Relaxed crystal structures

WTeO6 (R-3), relaxed in HSE06:
{"group": "R-3", "cell": {"a": 5.134, "c": 13.039}, "sites": [["Te", "3a", 0, 0, 0], ["W", "3b", 0, 0, 0.5], ["O", "18f", 0.5856, 0.0001, 0.2498]]}

Mg3W2TeO12 (P2/c), relaxed in HSE06:
{"group": "P2/c", "cell": {"a": 4.692, "b": 5.66, "c": 14.867, "beta": 91.5}, "sites": [["Te", "2e", 0, 0.8395, 0.25], ["W", "4g", 0.0101, 0.1848, 0.082], ["Mg", "2f", 0.5, 0.3532, 0.25], ["Mg", "4g", 0.5056, 0.6761, 0.0852], ["O", "4g", 0.2135, 0.8943, 0.1436], ["O", "4g", 0.2179, 0.8924, 0.4816], ["O", "4g", 0.2114, 0.8939, 0.8116], ["O", "4g", 0.2596, 0.3816, 0.1323], ["O", "4g", 0.258, 0.3709, 0.4664], ["O", "4g", 0.2541, 0.3738, 0.8018]]}

Zn3W2TeO12 (P2/c), relaxed in HSE06:
{"group": "P2/c", "cell": {"a": 4.702, "b": 5.729, "c": 14.851, "beta": 91.93}, "sites": [["Te", "2e", 0, 0.8417, 0.25], ["W", "4g", 0.0084, 0.1843, 0.0817], ["Zn", "2f", 0.5, 0.353, 0.25], ["Zn", "4g", 0.5063, 0.6872, 0.0858], ["O", "4g", 0.2133, 0.8958, 0.1443], ["O", "4g", 0.217, 0.8944, 0.4819], ["O", "4g", 0.2113, 0.8962, 0.8123], ["O", "4g", 0.2569, 0.3784, 0.1329], ["O", "4g", 0.2574, 0.3677, 0.4678], ["O", "4g", 0.2521, 0.3732, 0.8026]]}

Cs2TiW2TeO12 (C2/m), relaxed in HSE06:
{"group": "I2/m", "cell": {"a": 7.17, "b": 7.264, "c": 10.235, "beta": 89.88}, "sites": [["Te", "2a", 0, 0, 0], ["Ti", "2d", 0.5, 0, 0], ["W", "4e", 0.25, 0.25, 0.25], ["Cs", "4i", 0.7582, 0, 0.3716], ["O", "4i", 0.2449, 0, 0.936], ["O", "4i", 0.2472, 0, 0.3108], ["O", "8j", 0.0573, 0.1889, 0.1262], ["O", "8j", 0.4312, 0.1849, 0.1283]]}

Cs2HfW2TeO12 (C2/m), relaxed in HSE06:
{"group": "I2/m", "cell": {"a": 7.363, "b": 7.301, "c": 10.399, "beta": 91.47}, "sites": [["Te", "2a", 0, 0, 0], ["Hf", "2d", 0.5, 0, 0], ["W", "4e", 0.25, 0.25, 0.25], ["Cs", "4i", 0.7504, 0, 0.3742], ["O", "4i", 0.2332, 0, 0.9325], ["O", "4i", 0.2538, 0, 0.3063], ["O", "8j", 0.0664, 0.1887, 0.122], ["O", "8j", 0.4318, 0.1957, 0.1343]]}

Mg2NiW2TeO12 (P2/c), relaxed in HSE06:
{"group": "P2/c", "cell": {"a": 4.67, "b": 5.651, "c": 14.866, "beta": 91.32}, "sites": [["Te", "2e", 0, 0.8398, 0.25], ["W", "4g", 0.0093, 0.1842, 0.0823], ["Ni", "2f", 0.5, 0.36, 0.25], ["Mg", "4g", 0.505, 0.6736, 0.0852], ["O", "4g", 0.2115, 0.8918, 0.143], ["O", "4g", 0.2191, 0.8926, 0.4817], ["O", "4g", 0.2139, 0.8942, 0.8112], ["O", "4g", 0.2605, 0.3796, 0.1333], ["O", "4g", 0.2575, 0.372, 0.4665], ["O", "4g", 0.2549, 0.375, 0.8022]]}

Mg4W3TeO16 (P2), relaxed in r2SCAN:
{"group": "P2", "cell": {"a": 9.378, "b": 5.668, "c": 4.944, "beta": 91.01}, "sites": [["Te", "1a", 0, 0.1738, 0], ["W", "1b", 0, 0.8188, 0.5], ["W", "1c", 0.5, 0.1763, 0], ["W", "1d", 0.5, 0.8131, 0.5], ["Mg", "2e", 0.2507, 0.66, -0.0022], ["Mg", "2e", 0.2497, 0.3252, 0.4932], ["O", "2e", 0.1077, 0.9006, 0.1844], ["O", "2e", 0.608, 0.8852, 0.188], ["O", "2e", 0.1092, 0.1103, 0.6848], ["O", "2e", 0.6076, 0.1019, 0.6884], ["O", "2e", 0.1288, 0.3847, 0.154], ["O", "2e", 0.6275, 0.3713, 0.1542], ["O", "2e", 0.1303, 0.6275, 0.6453], ["O", "2e", 0.6292, 0.6184, 0.6516]]}

Mg4W3TeO16 (P2), relaxed in HSE06:
{"group": "P2", "cell": {"a": 9.388, "b": 5.667, "c": 4.938, "beta": 91.18}, "sites": [["Te", "1a", 0, 0.173, 0], ["W", "1b", 0, 0.8204, 0.5], ["W", "1c", 0.5, 0.1744, 0], ["W", "1d", 0.5, 0.8132, 0.5], ["Mg", "2e", 0.2506, 0.66, -0.0019], ["Mg", "2e", 0.2497, 0.3231, 0.4925], ["O", "2e", 0.1067, 0.902, 0.1847], ["O", "2e", 0.6071, 0.8846, 0.1887], ["O", "2e", 0.1081, 0.1111, 0.6858], ["O", "2e", 0.6068, 0.1008, 0.6891], ["O", "2e", 0.1288, 0.3831, 0.1529], ["O", "2e", 0.6271, 0.3686, 0.153], ["O", "2e", 0.1296, 0.6301, 0.6443], ["O", "2e", 0.6288, 0.6194, 0.6502]]}

Mg4W3TeO16 (P2), relaxed in HSE06:
{"group": "P2", "cell": {"a": 4.692, "b": 5.666, "c": 9.888, "beta": 91.24}, "sites": [["Te", "1a", 0, 0.1609, 0], ["W", "1b", 0, 0.1836, 0.5], ["W", "2e", 0.9916, 0.816, 0.2527], ["Mg", "1c", 0.5, 0.6473, 0], ["Mg", "1d", 0.5, 0.668, 0.5], ["Mg", "2e", 0.4905, 0.3214, 0.2468], ["O", "2e", 0.2113, 0.8942, 0.0924], ["O", "2e", 0.2176, 0.8898, 0.5941], ["O", "2e", 0.2135, 0.1042, 0.3471], ["O", "2e", 0.2151, 0.1056, 0.8403], ["O", "2e", 0.2534, 0.3742, 0.0774], ["O", "2e", 0.2572, 0.3755, 0.5756], ["O", "2e", 0.2564, 0.6258, 0.3244], ["O", "2e", 0.2606, 0.6218, 0.8228]]}

Mg4W3TeO16 (C2), relaxed in HSE06:
{"group": "C2", "cell": {"a": 9.742, "b": 8.904, "c": 7.699, "beta": 114.27}, "sites": [["Te", "2a", 0, 0.2021, 0], ["W", "2a", 0, 0.7885, 0], ["W", "4c", 0.2113, 0.0055, 0.3657], ["Mg", "2b", 0, 0.2045, 0.5], ["Mg", "2b", 0, 0.8078, 0.5], ["Mg", "4c", 0.795, -0.0049, 0.1499], ["O", "4c", 0.1461, 0.0134, 0.0825], ["O", "4c", 0.1508, 0.0015, 0.5633], ["O", "4c", 0.0092, 0.1504, 0.2464], ["O", "4c", 0.0044, 0.854, 0.2364], ["O", "4c", 0.1579, 0.328, 0.0709], ["O", "4c", 0.1524, 0.6686, 0.077], ["O", "4c", 0.3359, 0.1547, 0.4263], ["O", "4c", 0.3299, 0.8511, 0.4096]]}
